Relaxed surfaces of N17V16 (P-6m2)

Miller indices refer to the conventional cell with roughly a = 2.7 Å, c = 43.1 Å. A slab's termination, or an adsorbate's site, needn't be the most stable one. Unless it was free, the lattice is the bulk crystal's, which may come from another functional.

A (10-13) slab (85 N and 80 V atoms), relaxed in r2SCAN with the first 95 atoms held:
165
Lattice="2.7403 0 0 1.3701 43.6498 0 0 0 29.6335" pbc="T T F"
V 2.74 32.925 11.57
V 1.37 38.189 11.639
N 1.37 28.902 11.707
V 1.37 19.56 11.766
N 2.74 15.537 11.903
V 2.74 6.199 11.963
V 2.74 35.516 11.999
N 1.37 2.263 12.114
N 1.37 31.496 12.136
V 1.37 40.767 12.065
V 1.37 22.155 12.195
N 2.74 18.133 12.332
V 2.74 8.79 12.391
N 1.37 4.806 12.534
V 1.37 24.75 12.624
N 1.37 34.086 12.564
V 2.74 0.818 12.677
V 2.74 11.386 12.82
N 2.74 20.728 12.761
N 1.37 7.37 12.958
N 1.37 36.651 12.988
N 2.74 41.817 13.04
V 2.74 3.397 13.103
V 1.37 27.346 13.053
V 2.74 13.982 13.249
N 2.74 23.324 13.19
N 2.74 43.16 13.262
N 1.37 9.96 13.386
N 1.37 39.193 13.408
V 1.37 29.941 13.482
N 2.74 25.919 13.619
V 2.74 16.577 13.678
N 1.37 12.555 13.815
V 1.37 32.538 13.912
N 2.74 28.515 14.048
V 2.74 37.802 13.98
V 2.74 19.173 14.108
N 1.37 15.15 14.244
V 1.37 5.812 14.304
V 1.37 35.129 14.34
V 2.74 40.38 14.406
N 2.74 1.876 14.455
V 2.74 21.768 14.537
N 2.74 31.109 14.477
V 1.37 8.403 14.732
N 1.37 17.746 14.673
N 2.74 4.419 14.876
N 2.74 33.699 14.905
V 1.37 0.431 15.018
V 2.74 24.363 14.966
N 1.37 20.341 15.103
V 1.37 10.999 15.162
N 2.74 6.983 15.3
N 2.74 36.264 15.329
V 1.37 3.01 15.444
V 2.74 26.959 15.395
N 1.37 41.43 15.382
N 1.37 22.937 15.532
V 1.37 13.595 15.591
N 1.37 42.773 15.604
N 2.74 9.573 15.728
N 2.74 38.806 15.75
V 2.74 29.554 15.824
V 1.37 16.19 16.02
N 1.37 25.532 15.961
N 2.74 12.167 16.157
V 2.74 32.151 16.253
V 1.37 37.415 16.321
V 1.37 18.786 16.449
N 1.37 28.128 16.39
V 2.74 5.425 16.645
N 2.74 14.763 16.586
V 2.74 34.742 16.681
V 1.37 39.993 16.748
N 1.37 1.489 16.797
N 1.37 30.722 16.819
V 1.37 21.381 16.878
N 2.74 17.359 17.015
V 2.74 8.015 17.074
N 1.37 4.032 17.217
N 1.37 33.312 17.247
V 1.37 23.976 17.307
V 2.74 0.044 17.36
N 2.74 19.954 17.444
V 2.74 10.612 17.503
N 1.37 6.596 17.641
V 1.37 26.572 17.736
N 1.37 35.877 17.671
N 2.74 41.043 17.723
V 2.74 2.622 17.786
V 2.74 13.208 17.932
N 2.74 22.55 17.873
N 2.74 42.386 17.945
N 1.37 9.186 18.069
N 1.37 38.419 18.091
V 2.74 6.966 7.422
N 1.37 3.123 7.462
N 1.37 5.664 7.765
V 2.74 9.57 7.801
V 2.74 1.784 7.997
V 2.74 12.17 8.222
V 2.74 4.251 8.322
N 1.37 8.19 8.264
N 1.37 0.634 8.423
V 2.74 14.747 8.645
N 1.37 10.757 8.676
N 1.37 13.344 9.112
V 2.74 17.345 9.073
N 1.37 15.936 9.528
V 2.74 19.933 9.497
V 1.37 6.609 9.63
N 2.74 2.655 9.746
V 2.74 22.535 9.927
N 1.37 18.527 9.96
V 1.37 9.193 10.07
N 2.74 5.206 10.155
V 1.37 1.16 10.282
N 1.37 21.124 10.379
V 2.74 25.122 10.356
V 1.37 11.784 10.489
N 2.74 7.77 10.627
V 1.37 3.795 10.742
N 1.37 23.718 10.818
V 2.74 27.735 10.795
N 1.37 43.402 10.803
V 1.37 14.373 10.917
N 1.37 42.193 10.943
N 2.74 10.356 11.052
N 1.37 26.317 11.229
V 2.74 30.315 11.232
N 2.74 39.374 11.236
V 1.37 16.965 11.343
N 2.74 12.946 11.48
V 1.37 29.156 18.155
N 1.37 11.804 18.286
N 2.74 25.144 18.283
V 2.74 15.788 18.41
V 1.37 31.752 18.586
N 2.74 27.735 18.71
V 2.74 37.035 18.652
N 1.37 14.398 18.758
V 2.74 18.381 18.84
V 1.37 34.351 19.027
N 2.74 30.325 19.129
V 2.74 39.679 19.077
N 1.37 16.991 19.203
V 2.74 20.972 19.266
N 1.37 19.585 19.631
N 2.74 32.903 19.571
V 2.74 23.558 19.69
N 1.37 22.176 20.059
V 2.74 26.14 20.109
N 2.74 35.474 20.055
N 1.37 40.037 20.339
N 1.37 24.766 20.478
V 2.74 28.712 20.527
N 1.37 27.351 20.903
V 2.74 31.277 20.947
N 1.37 29.929 21.324
V 1.37 36.199 21.294
V 2.74 33.804 21.434
V 1.37 38.793 21.594
N 1.37 32.482 21.778
N 2.74 37.588 21.794
N 1.37 34.915 22.408

A (10-10) slab (85 N and 80 V atoms), relaxed in r2SCAN with the first 51 atoms held:
165
Lattice="2.7403 0 0 0 43.0653 0 0 0 25.6347" pbc="T T F"
V 1.37 1.876 11.235
V 1.37 4.489 11.235
V 1.37 38.576 11.235
V 1.37 41.19 11.235
N 0 0.68 12.026
V 0 7.067 12.026
V 0 9.694 12.026
V 0 12.326 12.026
V 0 14.956 12.026
V 0 17.587 12.026
V 0 20.217 12.026
V 0 22.848 12.026
V 0 25.479 12.026
V 0 28.109 12.026
V 0 30.74 12.026
V 0 33.372 12.026
V 0 35.998 12.026
N 0 42.385 12.026
N 1.37 3.209 12.817
N 1.37 5.786 12.817
N 1.37 8.386 12.817
N 1.37 11.011 12.817
N 1.37 13.64 12.817
N 1.37 16.271 12.817
N 1.37 18.902 12.817
N 1.37 21.533 12.817
N 1.37 24.163 12.817
N 1.37 26.794 12.817
N 1.37 29.425 12.817
N 1.37 32.054 12.817
N 1.37 34.68 12.817
N 1.37 37.279 12.817
N 1.37 39.856 12.817
V 0 1.876 13.608
V 0 4.489 13.608
V 0 38.576 13.608
V 0 41.19 13.608
N 1.37 0.68 14.399
V 1.37 7.067 14.399
V 1.37 9.694 14.399
V 1.37 12.326 14.399
V 1.37 14.956 14.399
V 1.37 17.587 14.399
V 1.37 20.217 14.399
V 1.37 22.848 14.399
V 1.37 25.479 14.399
V 1.37 28.109 14.399
V 1.37 30.74 14.399
V 1.37 33.372 14.399
V 1.37 35.998 14.399
N 1.37 42.385 14.399
N 0 0.561 7.301
N 0 42.504 7.301
V 0 7.043 7.427
V 0 9.689 7.371
V 0 12.334 7.363
V 0 14.953 7.361
V 0 17.589 7.361
V 0 20.216 7.361
V 0 22.85 7.361
V 0 25.476 7.361
V 0 28.113 7.361
V 0 30.731 7.363
V 0 33.377 7.371
V 0 36.023 7.427
N 1.37 5.801 7.987
N 1.37 8.397 8.049
N 1.37 11.01 8.038
N 1.37 13.642 8.049
N 1.37 16.272 8.037
N 1.37 18.902 8.043
N 1.37 21.533 8.038
N 1.37 24.163 8.043
N 1.37 26.793 8.037
N 1.37 29.423 8.049
N 1.37 32.055 8.038
N 1.37 34.669 8.049
N 1.37 37.264 7.987
N 1.37 3.205 8.22
N 1.37 39.861 8.22
V 0 2.011 8.843
V 0 4.503 8.801
V 0 38.562 8.801
V 0 41.055 8.843
N 1.37 0.66 9.607
N 1.37 42.405 9.607
V 1.37 7.071 9.662
V 1.37 9.699 9.668
V 1.37 12.329 9.662
V 1.37 14.957 9.663
V 1.37 17.587 9.661
V 1.37 20.217 9.661
V 1.37 22.848 9.661
V 1.37 25.478 9.661
V 1.37 28.108 9.663
V 1.37 30.737 9.662
V 1.37 33.367 9.668
V 1.37 35.994 9.662
N 0 5.778 10.41
N 0 11.013 10.449
N 0 13.641 10.449
N 0 16.272 10.448
N 0 18.902 10.448
N 0 21.533 10.447
N 0 24.163 10.448
N 0 26.793 10.448
N 0 29.424 10.449
N 0 32.053 10.449
N 0 37.287 10.41
N 0 3.197 10.453
N 0 8.389 10.452
N 0 34.677 10.452
N 0 39.868 10.453
N 0 3.206 15.216
N 0 5.815 15.196
N 0 8.378 15.184
N 0 10.997 15.178
N 0 13.631 15.176
N 0 16.267 15.175
N 0 18.9 15.174
N 0 21.533 15.174
N 0 24.165 15.174
N 0 26.799 15.175
N 0 29.434 15.176
N 0 32.068 15.178
N 0 34.687 15.184
N 0 37.25 15.196
N 0 39.859 15.216
V 1.37 4.523 15.891
V 1.37 38.542 15.891
V 1.37 1.967 16.255
V 1.37 41.098 16.255
N 0 0.674 16.806
V 0 9.679 16.805
V 0 12.321 16.808
V 0 14.954 16.811
V 0 17.586 16.814
V 0 20.217 16.814
V 0 22.848 16.814
V 0 25.48 16.814
V 0 28.111 16.811
V 0 30.744 16.808
V 0 33.386 16.805
N 0 42.391 16.806
V 0 7.023 16.867
V 0 36.043 16.867
N 1.37 8.243 17.422
N 1.37 10.938 17.4
N 1.37 13.604 17.399
N 1.37 16.254 17.399
N 1.37 18.895 17.398
N 1.37 21.533 17.398
N 1.37 24.171 17.398
N 1.37 26.812 17.399
N 1.37 29.462 17.399
N 1.37 32.127 17.4
N 1.37 34.822 17.422
N 1.37 5.517 17.631
N 1.37 37.548 17.631
V 0 4.111 18.03
V 0 38.955 18.03
V 0 1.473 18.533
N 1.37 2.743 18.521
N 1.37 40.322 18.521
V 0 41.592 18.533
